Relaxed structures: I4/mcm CuAl2(110) on C2/c Nb2O5(100)

4 cells of CuAl2(110) on 3 of Nb2O5(100), with [1-1-1] along [010]; the film is strained by +0.8% and −1.0% in the plane and +0.2% along its normal. The learned potential PET-MAD placed the film on the substrate, for up to three pairs of terminations. DFT then relaxed up to 6 Å on each side of the interface, with the rest of the substrate held and the rest of the film rigid, and the same atoms of each slab alone.

The strained slab of I4/mcm CuAl2(110) alone (48 Al and 24 Cu atoms), relaxed in r2SCAN+rVV10:
72
Lattice="4.868 0 0 0 16.6342 0 0 0 24" pbc="T T F"
Al 3.129 0.62 6.516
Al 3.184 3.444 6.515
Al 0.695 4.778 6.515
Al 0.749 7.603 6.515
Al 3.129 8.937 6.516
Al 3.183 11.761 6.515
Al 0.695 13.096 6.516
Al 0.75 15.92 6.515
Al 0.723 2.032 7.758
Al 3.157 6.191 7.76
Al 0.723 10.35 7.758
Al 3.157 14.508 7.756
Cu 3.158 2.032 8.66
Cu 1.94 4.111 8.668
Cu 0.723 6.191 8.659
Cu 4.374 8.27 8.668
Cu 3.157 10.35 8.66
Cu 1.94 12.429 8.668
Cu 0.723 14.508 8.66
Cu 4.374 16.587 8.668
Al 4.374 4.111 9.331
Al 1.94 8.271 9.331
Al 4.374 12.429 9.331
Al 1.94 16.587 9.331
Al 4.426 1.376 10.768
Al 1.893 2.687 10.769
Al 1.992 5.535 10.768
Al 4.327 6.845 10.769
Al 4.426 9.693 10.768
Al 1.892 11.004 10.769
Al 1.992 13.852 10.768
Al 4.327 15.162 10.769
Al 4.379 4.11 12.083
Al 1.945 8.268 12.083
Al 4.379 12.427 12.083
Al 1.945 16.585 12.083
Cu 3.16 2.03 12.859
Cu 1.943 4.11 12.853
Cu 0.726 6.189 12.859
Cu 4.377 8.268 12.853
Cu 3.16 10.348 12.859
Cu 1.943 12.427 12.853
Cu 0.726 14.506 12.859
Cu 4.377 16.585 12.853
Al 0.728 2.03 13.611
Al 3.162 6.189 13.611
Al 0.728 10.347 13.611
Al 3.162 14.506 13.611
Al 3.14 0.616 14.944
Al 3.18 3.443 14.945
Al 0.706 4.774 14.944
Al 0.746 7.602 14.945
Al 3.14 8.933 14.944
Al 3.18 11.761 14.945
Al 0.706 13.091 14.944
Al 0.746 15.919 14.945
Al 0.726 2.031 16.338
Al 3.16 6.19 16.338
Al 0.726 10.348 16.338
Al 3.16 14.507 16.338
Cu 3.16 2.03 17.044
Cu 0.726 6.189 17.044
Cu 3.16 10.347 17.044
Cu 0.726 14.506 17.044
Cu 1.943 4.109 17.059
Cu 4.377 8.267 17.059
Cu 1.943 12.425 17.059
Cu 4.377 16.584 17.059
Al 4.377 4.112 17.481
Al 1.943 8.271 17.481
Al 4.377 12.429 17.481
Al 1.943 16.588 17.481

The interface (48 Al, 24 Cu, 36 Nb and 90 O atoms), relaxed in r2SCAN+rVV10:
198
Lattice="4.868 0 0 0 16.6342 0 0 0 44.8" pbc="T T F"
O 4.728 2.349 7.169
O 0.142 5.122 7.172
O 4.728 7.894 7.169
O 0.142 10.666 7.172
O 4.728 13.438 7.169
O 0.142 16.211 7.172
Nb 3.782 0.767 7.97
O 2.331 2.125 7.954
Nb 1.077 3.539 7.969
O 2.537 4.896 7.952
Nb 3.782 6.312 7.97
O 2.331 7.67 7.954
Nb 1.077 9.084 7.969
O 2.537 10.441 7.952
Nb 3.782 11.857 7.97
O 2.331 13.214 7.954
Nb 1.077 14.629 7.969
O 2.537 15.986 7.952
O 4.353 0.87 9.761
O 0.513 3.641 9.761
O 4.353 6.415 9.761
O 0.513 9.186 9.761
O 4.353 11.959 9.761
O 0.513 14.73 9.761
O 2.152 0.005 11.098
O 2.714 2.777 11.097
O 2.152 5.55 11.098
O 2.714 8.322 11.097
O 2.152 11.095 11.098
O 2.714 13.867 11.097
Nb 3.685 1.32 11.498
Nb 1.184 4.093 11.499
Nb 3.685 6.865 11.498
Nb 1.184 9.637 11.499
Nb 3.685 12.41 11.498
Nb 1.184 15.182 11.499
O 0.352 2.2 12.304
O 4.516 4.972 12.304
O 0.352 7.744 12.304
O 4.516 10.517 12.304
O 0.352 13.289 12.304
O 4.516 16.061 12.304
O 2.786 1.142 13.396
O 2.082 3.915 13.396
O 2.786 6.687 13.396
O 2.082 9.459 13.396
O 2.786 12.232 13.396
O 2.082 15.004 13.396
Nb 1.259 2.033 14.211
Nb 3.609 4.805 14.211
Nb 1.259 7.578 14.211
Nb 3.609 10.35 14.211
Nb 1.259 13.122 14.211
Nb 3.609 15.895 14.211
O 0.276 0.571 14.594
O 4.592 3.344 14.594
O 0.276 6.116 14.594
O 4.592 8.888 14.594
O 0.276 11.661 14.594
O 4.592 14.433 14.594
O 1.948 2.5 15.933
O 2.92 5.272 15.933
O 1.948 8.045 15.933
O 2.92 10.817 15.933
O 1.948 13.589 15.933
O 2.92 16.362 15.933
O 4.592 1.657 17.273
O 0.276 4.429 17.273
O 4.592 7.201 17.273
O 0.276 9.974 17.273
O 4.592 12.746 17.273
O 0.276 15.518 17.273
Nb 3.609 0.195 17.655
Nb 1.259 2.967 17.655
Nb 3.609 5.739 17.655
Nb 1.259 8.512 17.655
Nb 3.609 11.284 17.655
Nb 1.259 14.057 17.655
O 2.082 1.086 18.47
O 2.786 3.858 18.47
O 2.082 6.63 18.47
O 2.786 9.403 18.47
O 2.082 12.175 18.47
O 2.786 14.947 18.47
O 0.338 8.363 19.55
O 4.53 0.037 19.573
O 0.358 2.814 19.606
O 4.49 5.574 19.565
O 4.519 11.124 19.571
O 0.357 13.88 19.55
Nb 1.176 6.475 20.31
Nb 1.191 12.027 20.347
Nb 3.679 14.79 20.319
Nb 1.191 0.935 20.394
Nb 3.681 3.715 20.391
Nb 3.675 9.252 20.361
O 2.721 2.236 20.777
O 2.113 5.006 20.762
O 2.688 7.799 20.787
O 2.172 10.57 20.785
O 2.702 13.334 20.78
O 2.187 16.102 20.784
O 0.398 6.96 22.027
O 4.39 9.69 22.147
O 0.47 12.436 22.138
O 4.465 15.202 22.052
O 0.636 1.341 22.203
O 4.226 4.162 22.194
O 2.764 0.379 23.637
O 2.434 5.756 23.618
Nb 1.2 7.141 23.686
O 2.234 8.682 23.712
O 2.329 14.101 23.669
Nb 3.649 15.382 23.706
Nb 3.79 9.861 23.886
O 2.585 11.382 23.867
Nb 1.087 12.569 23.866
Nb 1.137 1.419 24.029
Nb 3.744 4.348 24.011
O 4.778 2.77 24.379
O 2.342 3.028 24.595
O 0.024 5.747 24.723
O 4.633 8.23 24.727
O 0.146 11.095 24.737
O 0.251 16.459 24.718
O 4.857 13.98 24.762
Al 4.625 6.985 26.162
Al 0.258 15.234 26.171
Al 2.427 2.878 26.433
Al 2.445 11.121 26.901
Cu 4.867 2.827 27.149
Cu 2.313 6.927 27.106
Cu 0.011 11.118 27.114
Cu 2.581 15.335 27.094
Cu 1.348 0.799 27.157
Cu 3.565 4.876 27.209
Cu 1.199 8.992 27.211
Cu 3.69 13.242 27.214
Al 3.773 0.711 27.785
Al 1.122 4.925 27.859
Al 3.654 8.93 27.893
Al 1.244 13.323 27.883
Al 3.637 6.294 29.245
Al 1.265 15.99 29.208
Al 1.251 2.176 29.268
Al 3.625 3.467 29.278
Al 1.147 7.58 29.277
Al 1.247 10.428 29.275
Al 3.644 11.821 29.279
Al 3.752 14.686 29.26
Al 3.676 0.747 30.591
Al 1.217 4.89 30.624
Al 3.672 9.026 30.635
Al 1.225 13.248 30.619
Cu 1.237 0.741 31.379
Cu 0.01 2.816 31.401
Cu 3.655 4.894 31.395
Cu 2.442 6.962 31.397
Cu 1.239 9.047 31.384
Cu 0.016 11.138 31.366
Cu 3.655 13.226 31.374
Cu 2.454 15.314 31.386
Al 2.448 2.818 32.163
Al 0.014 6.977 32.163
Al 2.448 11.135 32.163
Al 0.014 15.294 32.163
Al 2.491 0.088 33.488
Al 4.839 1.397 33.487
Al 0.057 4.247 33.488
Al 2.405 5.556 33.487
Al 2.491 8.405 33.488
Al 4.839 9.714 33.487
Al 0.057 12.564 33.488
Al 2.405 13.873 33.487
Al 2.442 2.821 34.88
Al 0.008 6.979 34.88
Al 2.442 11.138 34.88
Al 0.008 15.296 34.88
Cu 1.226 0.741 35.59
Cu 0.007 2.82 35.585
Cu 3.66 4.9 35.59
Cu 2.441 6.979 35.585
Cu 1.226 9.058 35.59
Cu 0.007 11.137 35.585
Cu 3.66 13.217 35.59
Cu 2.441 15.296 35.585
Al 3.659 0.74 36.467
Al 1.225 4.898 36.467
Al 3.659 9.057 36.467
Al 1.225 13.215 36.467
Al 1.239 2.15 37.727
Al 3.63 3.491 37.724
Al 3.673 6.308 37.727
Al 1.196 7.649 37.724
Al 1.239 10.467 37.727
Al 3.63 11.808 37.724
Al 3.673 14.625 37.727
Al 1.196 15.966 37.724

The strained slab of I4/mcm CuAl2(110) alone (48 Al and 24 Cu atoms), relaxed in r2SCAN+rVV10:
72
Lattice="4.868 0 0 0 16.6342 0 0 0 24" pbc="T T F"
Al 2.443 2.825 6.421
Al 0.009 6.984 6.421
Al 2.443 11.142 6.421
Al 0.009 15.301 6.421
Cu 1.226 0.746 6.924
Cu 0.009 2.825 6.913
Cu 3.66 4.905 6.924
Cu 2.443 6.984 6.913
Cu 1.226 9.063 6.924
Cu 0.009 11.142 6.913
Cu 3.66 13.222 6.924
Cu 2.443 15.301 6.913
Al 3.66 0.746 7.637
Al 1.226 4.905 7.637
Al 3.66 9.063 7.637
Al 1.226 13.222 7.637
Al 1.252 2.16 9.024
Al 3.636 3.491 9.024
Al 3.685 6.318 9.024
Al 1.202 7.649 9.024
Al 1.252 10.477 9.024
Al 3.635 11.808 9.024
Al 3.686 14.635 9.024
Al 1.202 15.966 9.024
Al 3.661 0.746 10.382
Al 1.227 4.904 10.381
Al 3.661 9.063 10.382
Al 1.227 13.221 10.382
Cu 1.226 0.746 11.138
Cu 0.01 2.826 11.144
Cu 3.66 4.904 11.138
Cu 2.444 6.984 11.144
Cu 1.226 9.063 11.138
Cu 0.01 11.143 11.144
Cu 3.66 13.221 11.138
Cu 2.444 15.301 11.144
Al 2.444 2.824 11.915
Al 0.01 6.983 11.915
Al 2.444 11.141 11.915
Al 0.01 15.3 11.915
Al 2.487 0.094 13.24
Al 4.835 1.403 13.239
Al 0.053 4.253 13.24
Al 2.401 5.562 13.239
Al 2.487 8.411 13.24
Al 4.835 9.72 13.239
Al 0.053 12.57 13.24
Al 2.401 13.879 13.239
Al 2.438 2.827 14.632
Al 0.004 6.985 14.632
Al 2.438 11.144 14.632
Al 0.004 15.302 14.632
Cu 1.222 0.747 15.342
Cu 0.003 2.826 15.338
Cu 3.656 4.906 15.342
Cu 2.437 6.985 15.338
Cu 1.222 9.064 15.342
Cu 0.003 11.143 15.338
Cu 3.656 13.223 15.342
Cu 2.437 15.302 15.338
Al 3.655 0.746 16.219
Al 1.221 4.904 16.219
Al 3.655 9.063 16.219
Al 1.221 13.221 16.219
Al 1.235 2.156 17.479
Al 3.626 3.497 17.476
Al 3.669 6.314 17.479
Al 1.192 7.655 17.476
Al 1.235 10.473 17.479
Al 3.626 11.814 17.476
Al 3.669 14.632 17.479
Al 1.192 15.973 17.476
